Relaxed structures: Fm-3m Al(100) on P6/mmm NbB2(10-11)

8 cells of Al(100) on 5 of NbB2(10-11), with [03-1] along [1-10-1]; the film is strained by +4.2% and +0.3% in the plane and −2.1% along its normal. The learned potential PET-MAD placed the film on the substrate, for up to three pairs of terminations. DFT then relaxed up to 6 Å on each side of the interface, with the rest of the substrate held and the rest of the film rigid, and the same atoms of each slab alone.

The interface (Al48B60Nb30), relaxed in r2SCAN+rVV10:
138
Lattice="-4.6474 -4.2684 0 6.1965 -8.5368 0 0 0 35.84" pbc="T T F"
B 1.551 -10.892 6.558
B 0.002 -6.623 6.558
B 3.1 -6.623 6.558
B -1.548 -2.355 6.558
B 1.551 -2.355 6.558
Nb -1.547 -8.415 6.948
Nb 1.551 -8.415 6.948
Nb 4.649 -8.415 6.948
Nb -3.096 -4.146 6.948
Nb 0.002 -4.146 6.948
B 0.001 -10.262 6.965
B 3.099 -10.262 6.965
B -1.548 -5.993 6.965
B 1.55 -5.993 6.965
B 0.001 -1.725 6.965
B 0.001 -9.164 8.587
B 3.099 -9.164 8.587
B -1.548 -4.895 8.587
B 1.55 -4.895 8.587
B 0.001 -0.627 8.587
Nb 1.55 -10.999 8.951
Nb 0.001 -6.731 8.951
Nb 3.1 -6.731 8.951
Nb -1.548 -2.463 8.951
Nb 1.55 -2.463 8.951
B 1.549 -8.59 9.279
B 4.647 -8.59 9.279
B -3.098 -4.322 9.279
B 0 -4.322 9.279
B 3.098 -4.322 9.279
B -1.549 -7.458 10.677
B 1.549 -7.458 10.677
B 4.647 -7.458 10.677
B -3.098 -3.189 10.677
B 0 -3.189 10.677
Nb 0.001 -9.313 11.025
Nb 3.099 -9.313 11.025
Nb -1.548 -5.045 11.025
Nb 1.55 -5.045 11.025
Nb 0.001 -0.776 11.025
B 1.549 -11.181 11.375
B 0 -6.913 11.375
B 3.098 -6.913 11.375
B -1.549 -2.645 11.375
B 1.549 -2.645 11.375
B 1.549 -10.057 12.766
B -3.098 -5.789 12.766
B 0 -5.789 12.766
B 3.098 -5.789 12.766
B -1.549 -1.52 12.766
Nb -1.551 -7.628 13.105
Nb 1.547 -7.624 13.105
Nb 4.646 -7.628 13.109
Nb -3.099 -3.359 13.104
Nb -0.002 -3.357 13.108
B 0.005 -9.489 13.467
B 3.1 -9.492 13.47
B -1.546 -5.223 13.472
B 1.551 -5.224 13.469
B 0.006 -0.953 13.466
B 1.551 -12.604 14.845
B 1.55 -4.064 14.843
B 0.002 -8.34 14.854
B 3.102 -8.336 14.856
B -1.547 -4.075 14.868
Nb 1.546 -10.189 15.196
Nb -3.102 -5.926 15.197
Nb -0.005 -5.922 15.198
Nb 3.097 -5.925 15.192
Nb -1.551 -1.653 15.188
B -1.546 -7.766 15.558
B 1.556 -7.77 15.557
B 4.645 -7.763 15.564
B -3.087 -3.504 15.557
B -0.005 -3.5 15.566
B 3.109 -10.899 16.983
B -1.548 -6.652 17.039
B 1.56 -6.627 16.98
B 0.003 -2.368 17.023
B 4.652 -6.648 17.059
Nb 1.571 -12.735 17.196
Nb 0.024 -8.481 17.232
Nb 3.115 -8.47 17.241
Nb 1.563 -4.197 17.192
Nb -1.534 -4.212 17.291
B 1.576 -10.358 17.618
B -3.098 -6.085 17.648
B 0.026 -6.093 17.611
B 3.103 -6.051 17.639
B -1.529 -1.777 17.587
Al 1.839 -6.969 19.336
Al 3.553 -10.82 19.395
Al 0.306 -3.229 19.481
Al 1.056 -9.593 19.627
Al 4.745 -8.195 19.568
Al -0.737 -5.864 19.63
Al -3.364 -4.894 19.6
Al 3.028 -4.447 19.56
Al 1.909 -11.548 21.523
Al 2.862 -8.852 21.496
Al 0.173 -7.795 21.535
Al -2.528 -6.763 21.505
Al 3.824 -6.257 21.461
Al 1.121 -5.123 21.494
Al -1.575 -4.041 21.525
Al -0.648 -1.446 21.478
Al 3.722 -10.73 23.447
Al 1.013 -9.672 23.434
Al 1.992 -7.003 23.438
Al -0.719 -5.922 23.449
Al -3.43 -4.88 23.43
Al 2.976 -4.348 23.444
Al 4.71 -8.082 23.451
Al 0.254 -3.272 23.452
Al 1.898 -11.538 25.392
Al 2.866 -8.87 25.392
Al 0.155 -7.803 25.392
Al -2.556 -6.736 25.392
Al 3.834 -6.203 25.392
Al 1.123 -5.136 25.392
Al -1.588 -4.069 25.392
Al -0.62 -1.401 25.392
Al 3.738 -10.738 27.368
Al 1.027 -9.671 27.368
Al 4.706 -8.07 27.368
Al 1.995 -7.003 27.368
Al -0.715 -5.936 27.368
Al -3.426 -4.869 27.368
Al 2.964 -4.335 27.368
Al 0.253 -3.268 27.368
Al 1.898 -11.539 29.364
Al 2.866 -8.871 29.364
Al 0.155 -7.804 29.364
Al -2.556 -6.737 29.364
Al 3.834 -6.204 29.364
Al 1.123 -5.136 29.364
Al -1.588 -4.069 29.364
Al -0.62 -1.402 29.364

The strained slab of Fm-3m Al(100) alone (Al48), relaxed in r2SCAN+rVV10:
48
Lattice="-4.6474 -4.2684 0 6.1965 -8.5368 0 0 0 23.04" pbc="T T F"
Al 3.711 -10.731 6.623
Al 1 -9.664 6.623
Al 4.679 -8.063 6.623
Al 1.968 -6.996 6.623
Al -0.743 -5.929 6.623
Al -3.454 -4.862 6.623
Al 2.937 -4.328 6.623
Al 0.226 -3.261 6.623
Al 1.872 -11.531 8.602
Al 2.84 -8.863 8.602
Al 0.129 -7.796 8.602
Al -2.582 -6.729 8.602
Al 3.808 -6.195 8.602
Al 1.097 -5.128 8.602
Al -1.614 -4.061 8.602
Al -0.646 -1.393 8.602
Al 3.711 -10.73 10.53
Al 1 -9.663 10.53
Al 4.679 -8.063 10.529
Al 1.968 -6.995 10.529
Al -0.743 -5.928 10.529
Al -3.454 -4.861 10.53
Al 2.937 -4.328 10.529
Al 0.225 -3.261 10.529
Al 1.871 -11.53 12.513
Al 2.839 -8.863 12.513
Al 0.128 -7.796 12.513
Al -2.582 -6.729 12.513
Al 3.808 -6.195 12.513
Al 1.097 -5.128 12.513
Al -1.614 -4.061 12.513
Al -0.646 -1.393 12.513
Al 3.712 -10.73 14.489
Al 1.001 -9.663 14.489
Al 4.68 -8.062 14.489
Al 1.969 -6.995 14.489
Al -0.742 -5.928 14.489
Al -3.453 -4.861 14.489
Al 2.937 -4.327 14.489
Al 0.226 -3.26 14.489
Al 1.871 -11.531 16.485
Al 2.839 -8.864 16.485
Al 0.129 -7.796 16.485
Al -2.582 -6.729 16.485
Al 3.808 -6.196 16.485
Al 1.097 -5.129 16.485
Al -1.614 -4.062 16.485
Al -0.646 -1.394 16.485
